Relaxed surfaces of HgSnSe3 (C222)

Miller indices refer to the conventional cell with roughly a = 50.2 Å, b = 6.1 Å, c = 6.1 Å. A slab's termination, or an adsorbate's site, needn't be the most stable one. Unless it was free, the lattice is the bulk crystal's, which may come from another functional.

A (100) slab (6 Hg, 18 Se and 6 Sn atoms), relaxed in r2SCAN+rVV10 with the first 20 atoms held:
30
Lattice="5.9989 0 0 0 6.0344 0 0 0 39.1465" pbc="T T F"
Se 1.425 1.633 11.916
Se 4.574 4.402 11.916
Sn 2.999 0 13.087
Se 4.465 1.599 14.421
Se 1.533 4.435 14.421
Sn 0 0 15.679
Se 1.587 1.508 16.978
Se 4.412 4.526 16.978
Sn 0 3.017 18.273
Se 4.499 1.426 19.573
Se 1.5 4.609 19.573
Sn 2.999 3.017 20.873
Se 1.413 1.508 22.169
Se 4.586 4.526 22.169
Sn 2.999 0 23.467
Se 4.533 1.599 24.726
Se 1.466 4.435 24.726
Sn 0 0 26.06
Se 1.575 1.633 27.23
Se 4.424 4.402 27.23
Hg 0 3.017 8.464
Se 4.294 1.269 8.641
Se 1.705 4.765 8.641
Hg 2.999 3.017 10.246
Hg 0 0 10.337
Hg 2.999 0 28.804
Hg 0 3.017 28.903
Se 4.255 1.715 30.503
Se 1.744 4.32 30.503
Hg 0 0 30.663

A (310) slab (24 Hg, 72 Se and 24 Sn atoms), relaxed in r2SCAN+rVV10 with the first 48 atoms held:
120
Lattice="12.0688 0 0 0 26.4446 0 0 0 25.5619" pbc="T T F"
Sn 3.017 7.407 10.928
Sn 9.052 7.407 10.928
Se 4.526 11.551 10.925
Se 10.561 11.551 10.925
Se 4.543 20.355 10.852
Se 10.577 20.355 10.852
Hg 3.017 25.293 11.021
Hg 9.052 25.293 11.021
Se 4.435 3.263 11.059
Se 10.469 3.263 11.059
Se 1.599 13.973 11.745
Se 7.634 13.973 11.745
Hg 0 18.303 11.681
Hg 6.034 18.303 11.681
Se 1.492 23.334 11.93
Se 7.526 23.334 11.93
Sn 0 1.509 11.984
Sn 6.034 1.509 11.984
Se 1.508 5.649 11.979
Se 7.542 5.649 11.979
Se 4.402 16.365 12.495
Se 10.436 16.365 12.495
Se 4.609 8.119 12.781
Se 10.643 8.119 12.781
Hg 3.017 21.341 12.781
Hg 9.052 21.341 12.781
Se 4.402 26.317 13.067
Se 10.436 26.317 13.067
Se 1.508 10.589 13.583
Se 7.542 10.589 13.583
Sn 0 14.729 13.578
Sn 6.034 14.729 13.578
Se 1.492 19.349 13.632
Se 7.526 19.349 13.632
Se 1.599 2.265 13.817
Se 7.634 2.265 13.817
Hg 0 24.38 13.881
Hg 6.034 24.38 13.881
Se 4.435 12.975 14.502
Se 10.469 12.975 14.502
Hg 3.017 17.39 14.541
Hg 9.052 17.39 14.541
Se 4.526 4.687 14.637
Se 10.561 4.687 14.637
Sn 3.017 8.831 14.634
Sn 9.052 8.831 14.634
Se 4.543 22.328 14.71
Se 10.577 22.328 14.71
Se 5.348 2.89 7.062
Se 5.22 10.907 7.064
Se 11.384 2.535 7.204
Se 7.283 21.149 7.618
Se 7.033 12.204 7.893
Se 1.59 12.597 7.9
Se 1.367 21.519 7.927
Se 1.149 3.745 7.974
Se 7.229 3.91 7.978
Hg 5.31 0.719 8.303
Hg 3.143 23.164 8.362
Hg 11.379 0.326 8.452
Sn 11.432 17.298 8.492
Sn 5.604 17.501 8.508
Se 10.628 14.877 8.646
Sn 9.445 10.554 8.706
Sn 3.289 10.947 8.849
Se 4.51 15.166 8.794
Se 10.313 24.462 8.829
Se 4.469 6.624 8.991
Se 10.551 6.664 8.997
Se 4.918 24.705 9.146
Hg 8.59 19.637 9.181
Hg 2.446 19.685 9.404
Se 1.663 9.1 9.549
Hg 6.803 22.361 9.707
Se 1.652 17.255 9.84
Sn 0.065 13.191 9.881
Se 7.807 17.227 9.917
Sn 0.044 4.898 10.005
Sn 6.056 4.934 10.037
Se 7.592 9.209 10.009
Sn 5.921 13.414 9.95
Hg 11.832 22.67 9.962
Se 1.573 0.842 10.116
Se 7.54 0.836 10.089
Se 7.607 15.396 15.446
Sn 0.022 11.304 15.525
Se 1.505 15.403 15.473
Sn 11.956 2.824 15.612
Se 1.558 7.03 15.553
Sn 6.079 11.34 15.557
Hg 5.797 20.013 15.6
Se 1.773 25.456 15.645
Sn 6.1 3.048 15.681
Se 7.686 25.428 15.722
Hg 0.769 20.322 15.855
Se 7.698 7.138 16.013
Hg 8.48 22.997 16.158
Se 10.952 17.978 16.416
Hg 2.555 23.045 16.381
Se 4.516 9.574 16.565
Se 10.503 9.614 16.571
Sn 9.323 5.292 16.713
Se 4.279 18.22 16.733
Se 10.545 1.072 16.768
Se 4.594 1.361 16.916
Sn 3.411 5.684 16.856
Hg 5.344 15.912 17.11
Sn 11.639 25.181 17.054
Sn 5.398 25.385 17.07
Hg 9.178 19.519 17.2
Hg 11.344 15.519 17.259
Se 1.194 12.328 17.584
Se 7.183 12.493 17.588
Se 7.401 21.163 17.634
Se 7.624 3.642 17.662
Se 0.998 4.034 17.669
Se 1.249 21.534 17.944
Se 5.35 13.703 18.358
Se 11.254 5.331 18.498
Se 11.383 13.348 18.5

A (100) slab (6 Hg, 18 Se and 6 Sn atoms), relaxed in r2SCAN+rVV10 with the first 19 atoms held:
30
Lattice="5.9989 0 0 0 6.0344 0 0 0 39.0316" pbc="T T F"
Sn 0 0 12.448
Se 1.587 1.508 13.746
Se 4.412 4.526 13.746
Sn 0 3.017 15.042
Se 4.499 1.426 16.342
Se 1.5 4.609 16.342
Sn 2.999 3.017 17.642
Se 1.413 1.508 18.937
Se 4.586 4.526 18.937
Sn 2.999 0 20.236
Se 4.533 1.599 21.494
Se 1.466 4.435 21.494
Sn 0 0 22.828
Se 1.575 1.633 23.999
Se 4.424 4.402 23.999
Hg 2.999 0 25.544
Hg 0 3.017 25.658
Se 4.478 1.492 27.191
Se 1.521 4.543 27.191
Hg 0 0 8.187
Se 1.8 1.67 8.314
Se 4.199 4.365 8.314
Sn 2.999 0 9.804
Se 4.512 1.581 11.123
Se 1.487 4.453 11.123
Hg 0 0 28.795
Hg 2.999 3.017 28.798
Se 1.723 1.284 30.439
Se 4.276 4.751 30.439
Hg 0 3.017 30.597

A (401) slab (24 Hg, 72 Se and 24 Sn atoms), relaxed in r2SCAN+rVV10 with the first 42 atoms held:
120
Lattice="11.9979 0 0 -2.9995 27.6405 0 0 0 25.1376" pbc="T T F"
Se 1.425 24.057 10.694
Se 7.424 24.057 10.694
Se 4.533 9.883 10.828
Se 10.532 9.883 10.828
Sn 0 19.958 10.868
Sn 5.999 19.958 10.868
Hg 2.999 5.542 11.158
Hg 8.998 5.542 11.158
Hg 2.999 26.154 11.215
Hg 8.998 26.154 11.215
Se 1.5 15.833 11.286
Se 7.499 15.833 11.286
Se -1.533 21.789 11.758
Se 4.465 21.789 11.758
Se 4.478 0.558 11.918
Se 10.477 0.558 11.918
Se 1.575 7.644 11.952
Se 7.574 7.644 11.952
Se -1.413 13.462 12.345
Se 4.586 13.462 12.345
Hg 0 2.635 12.569
Hg 5.999 2.635 12.569
Se 1.587 19.449 12.792
Se 7.585 19.449 12.792
Se 4.478 4.711 13.219
Se 10.477 4.711 13.219
Se -1.425 25.266 13.186
Se 4.574 25.266 13.186
Se 1.466 11.122 13.38
Se 7.465 11.122 13.38
Hg 0 6.756 13.922
Hg 5.999 6.756 13.922
Se -1.5 17.078 13.851
Se 4.499 17.078 13.851
Hg 0 27.368 13.98
Hg 5.999 27.368 13.98
Sn 2.999 12.952 14.269
Sn 8.998 12.952 14.269
Se 1.533 23.027 14.309
Se 7.532 23.027 14.309
Se 4.424 8.854 14.443
Se 10.423 8.854 14.443
Se 2.401 16.035 7.449
Se 8.128 15.99 7.411
Se -1.978 22.862 7.481
Se 4.871 1.813 7.572
Se 4.37 22.85 7.659
Se 10.318 2.203 7.768
Se 1.498 8.574 7.949
Se 7.503 8.557 7.951
Hg 0.011 0.535 8.318
Se 4.126 14.666 8.306
Se 9.961 14.744 8.298
Sn 3.28 10.478 8.5
Sn 9.273 10.475 8.498
Hg 5.452 3.922 8.772
Hg -0.172 23.896 8.798
Se 7.576 20.279 8.919
Se 1.546 20.386 8.9
Se 10.486 6.226 9.026
Se 4.448 6.267 9.026
Hg 5.541 24.764 9.008
Se 4.247 26.969 8.987
Sn 0.259 16.256 9.121
Hg -0.271 3.97 9.172
Sn 6.197 16.278 9.199
Se -1.259 26.673 9.201
Hg 3.431 1.141 9.531
Se 1.355 12.001 9.71
Se 4.554 18.157 9.744
Sn 3.056 22.29 9.676
Sn 8.946 22.267 9.698
Se 7.336 11.962 9.753
Se -1.396 18.141 9.754
Hg 8.8 1.207 9.896
Sn 0.053 8.092 9.939
Sn 6.07 8.084 9.946
Se 7.493 3.447 10.517
Se 1.736 3.226 10.573
Sn 2.808 13.805 10.565
Sn 8.802 13.789 10.553
Se 1.49 1.82 14.62
Se 7.737 2.043 14.565
Sn -0.19 19.099 14.569
Sn 5.803 19.122 14.594
Hg 2.799 4.058 15.24
Sn 3.045 24.832 15.196
Sn 9.075 24.813 15.193
Sn 5.947 10.645 15.439
Se 1.549 14.753 15.389
Se 7.607 14.771 15.371
Se -1.634 20.913 15.423
Se 4.337 20.946 15.402
Sn 0.058 10.619 15.461
Hg 9.431 4.136 15.61
Se 7.738 6.238 15.939
Sn 3.195 16.627 15.933
Hg 5.727 1.303 15.964
Sn 9.268 16.651 16.031
Se 1.249 5.941 16.147
Hg 2.542 8.146 16.13
Se 7.453 26.633 16.11
Se 1.478 26.691 16.113
Se 10.552 12.528 16.233
Se 4.567 12.625 16.222
Hg 8.83 9.023 16.341
Hg 11.446 1.338 16.368
Sn 0.294 22.425 16.647
Sn 6.266 22.448 16.639
Hg 6.01 4.734 16.819
Se 6.944 18.147 16.842
Se 1.15 18.253 16.821
Se -1.48 24.341 17.185
Se 4.483 24.354 17.186
Se 4.318 3.067 17.37
Se 1.365 10.055 17.481
Se 10.876 3.455 17.561
Se 7.019 10.049 17.657
Se -0.553 16.871 17.686
Se 5.1 16.923 17.735

A (401) slab (24 Hg, 72 Se and 24 Sn atoms), relaxed in r2SCAN+rVV10 with the first 42 atoms held:
120
Lattice="11.9979 0 0 -2.9995 27.6405 0 0 0 25.1376" pbc="T T F"
Se 1.425 24.057 10.694
Se 7.424 24.057 10.694
Se 4.533 9.883 10.828
Se 10.532 9.883 10.828
Sn 0 19.958 10.868
Sn 5.999 19.958 10.868
Hg 2.999 5.542 11.158
Hg 8.998 5.542 11.158
Hg 2.999 26.154 11.215
Hg 8.998 26.154 11.215
Se 1.5 15.833 11.286
Se 7.499 15.833 11.286
Se -1.533 21.789 11.758
Se 4.465 21.789 11.758
Se 4.478 0.558 11.918
Se 10.477 0.558 11.918
Se 1.575 7.644 11.952
Se 7.574 7.644 11.952
Se -1.413 13.462 12.345
Se 4.586 13.462 12.345
Hg 0 2.635 12.569
Hg 5.999 2.635 12.569
Se 1.587 19.449 12.792
Se 7.585 19.449 12.792
Se 4.478 4.711 13.219
Se 10.477 4.711 13.219
Se -1.425 25.266 13.186
Se 4.574 25.266 13.186
Se 1.466 11.122 13.38
Se 7.465 11.122 13.38
Hg 0 6.756 13.922
Hg 5.999 6.756 13.922
Se -1.5 17.078 13.851
Se 4.499 17.078 13.851
Hg 0 27.368 13.98
Hg 5.999 27.368 13.98
Sn 2.999 12.952 14.269
Sn 8.998 12.952 14.269
Se 1.533 23.027 14.309
Se 7.532 23.027 14.309
Se 4.424 8.854 14.443
Se 10.423 8.854 14.443
Se 2.51 16.027 7.44
Se 8.017 15.96 7.37
Se -1.984 22.861 7.483
Se 4.87 1.812 7.579
Se 4.364 22.859 7.655
Se 10.315 2.209 7.769
Se 1.501 8.571 7.949
Se 7.505 8.555 7.95
Hg 0.008 0.541 8.319
Se 4.186 14.637 8.336
Se 9.897 14.782 8.278
Sn 3.283 10.471 8.505
Sn 9.253 10.486 8.513
Hg 5.449 3.923 8.775
Hg -0.169 23.875 8.799
Se 7.568 20.281 8.916
Se 1.545 20.393 8.898
Se 10.485 6.228 9.025
Se 4.449 6.269 9.026
Hg 5.545 24.761 9.007
Se 4.249 26.966 8.989
Sn 0.287 16.25 9.084
Hg -0.271 3.972 9.172
Sn 6.186 16.293 9.218
Se -1.267 26.67 9.195
Hg 3.423 1.13 9.528
Se 1.371 12.006 9.69
Se 4.54 18.168 9.739
Sn 3.059 22.289 9.676
Sn 8.944 22.26 9.702
Se 7.33 11.957 9.779
Se -1.378 18.134 9.77
Hg 8.798 1.206 9.895
Sn 0.053 8.091 9.94
Sn 6.071 8.085 9.947
Se 7.493 3.448 10.517
Sn 8.812 13.799 10.534
Se 1.736 3.227 10.573
Sn 2.812 13.817 10.568
Se 1.493 1.821 14.621
Se 7.735 2.041 14.566
Sn -0.188 19.093 14.565
Sn 5.813 19.11 14.613
Hg 2.795 4.065 15.238
Sn 3.045 24.833 15.193
Sn 9.078 24.813 15.195
Sn 5.946 10.651 15.437
Se 1.536 14.741 15.396
Se 7.623 14.78 15.362
Se -1.625 20.91 15.432
Se 4.329 20.951 15.371
Sn 0.059 10.62 15.461
Hg 9.421 4.138 15.609
Se 7.732 6.239 15.943
Sn 3.181 16.615 15.917
Hg 5.724 1.307 15.967
Se 1.249 5.945 16.148
Hg 2.547 8.149 16.129
Sn 9.286 16.666 16.054
Se 7.456 26.634 16.11
Se 1.48 26.69 16.114
Se 10.551 12.524 16.234
Se 4.559 12.621 16.228
Hg 8.83 9.035 16.339
Hg 11.446 1.342 16.365
Sn 0.293 22.425 16.644
Sn 6.241 22.443 16.612
Hg 6.004 4.732 16.82
Se 1.185 18.276 16.796
Se 6.892 18.119 16.864
Se -1.479 24.34 17.189
Se 4.486 24.36 17.187
Se 4.313 3.066 17.37
Se 1.362 10.049 17.482
Se 10.872 3.457 17.556
Se 7.015 10.046 17.657
Se -0.484 16.88 17.692
Se 4.992 16.965 17.775

A (710) slab (18 Hg, 54 Se and 18 Sn atoms), relaxed in r2SCAN+rVV10 with the first 33 atoms held:
90
Lattice="6.0344 0 0 0 32.5451 0 0 0 27.8935" pbc="T T F"
Se 4.526 10.459 11.586
Se 1.633 29.47 11.724
Hg 3.017 27.186 11.856
Se 1.492 25.034 12.029
Se 4.609 6.597 12.137
Hg 3.017 22.87 12.137
Se 1.492 20.705 12.245
Hg 3.017 18.553 12.418
Se 1.633 16.269 12.551
Se 4.526 2.735 12.688
Sn 0 0.719 13.063
Se 1.599 12.447 13.195
Se 4.435 31.314 13.423
Se 1.508 8.636 13.745
Sn 0 29.348 13.682
Sn 3.017 6.623 14.122
Se 4.402 27.438 14.13
Hg 0 25.339 14.222
Se 4.543 23.126 14.289
Se 1.426 4.662 14.429
Hg 0 20.935 14.429
Hg 0 16.531 14.636
Se 4.543 18.743 14.569
Sn 3.017 2.701 14.736
Se 4.402 14.431 14.728
Se 1.508 0.688 15.113
Sn 0 12.521 15.176
Se 4.435 10.556 15.435
Se 1.599 29.422 15.663
Sn 0 8.605 15.795
Se 4.526 6.589 16.17
Se 1.633 25.6 16.307
Hg 3.017 23.316 16.44
Se 1.424 0.129 6.961
Se 1.546 28.473 7.22
Se 3.912 9.412 7.411
Se 1.432 24.012 7.542
Se 0.967 19.555 7.877
Hg 2.78 30.693 7.917
Hg 2.637 26.263 8.07
Se 4.532 7.194 8.287
Se 1.587 17.338 8.39
Hg 2.381 21.672 8.521
Se 4.503 2.36 8.679
Sn 0.081 0.439 9.03
Se 1.609 12.415 9.139
Sn 5.524 4.605 9.387
Hg 0.208 28.993 9.389
Sn 2.954 10.295 9.563
Hg 0.184 24.755 9.697
Se 4.587 26.814 9.732
Se 4.568 31.008 9.74
Se 4.42 22.602 9.895
Se 1.895 4.274 10.224
Sn 2.884 6.64 10.196
Se 4.332 18.292 10.174
Se 1.245 8.555 10.32
Hg 5.792 20.453 10.31
Se 4.691 14.515 10.458
Sn 0.164 16.597 10.488
Se 1.602 0.736 11.07
Sn 0.037 12.457 11.152
Se 1.638 21.056 16.537
Se 4.699 2.77 16.63
Se 1.583 16.79 16.768
Hg 3.229 18.905 16.903
Hg 3.135 14.611 17.106
Se 1.571 12.398 17.182
Sn 5.97 29.199 17.649
Se 4.294 27.306 17.654
Se 4.957 31.544 17.673
Se 1.393 8.741 17.943
Hg 5.713 21.201 18.213
Se 1.448 4.753 18.288
Sn 6.013 25.531 18.276
Hg 5.684 16.889 18.48
Sn 2.578 31.213 18.545
Sn 3.192 2.971 18.692
Se 4.518 23.474 18.732
Hg 5.586 12.605 18.81
Se 1.604 0.955 18.987
Se 4.497 19.13 19.173
Sn 5.391 8.635 19.435
Se 4.376 14.855 19.403
Se 1.62 28.651 19.519
Se 4.269 10.754 20.018
Se 4.523 6.557 20.322
Se 1.086 26.326 20.371
Se 4.547 2.995 20.798
Sn 0.541 4.746 20.792
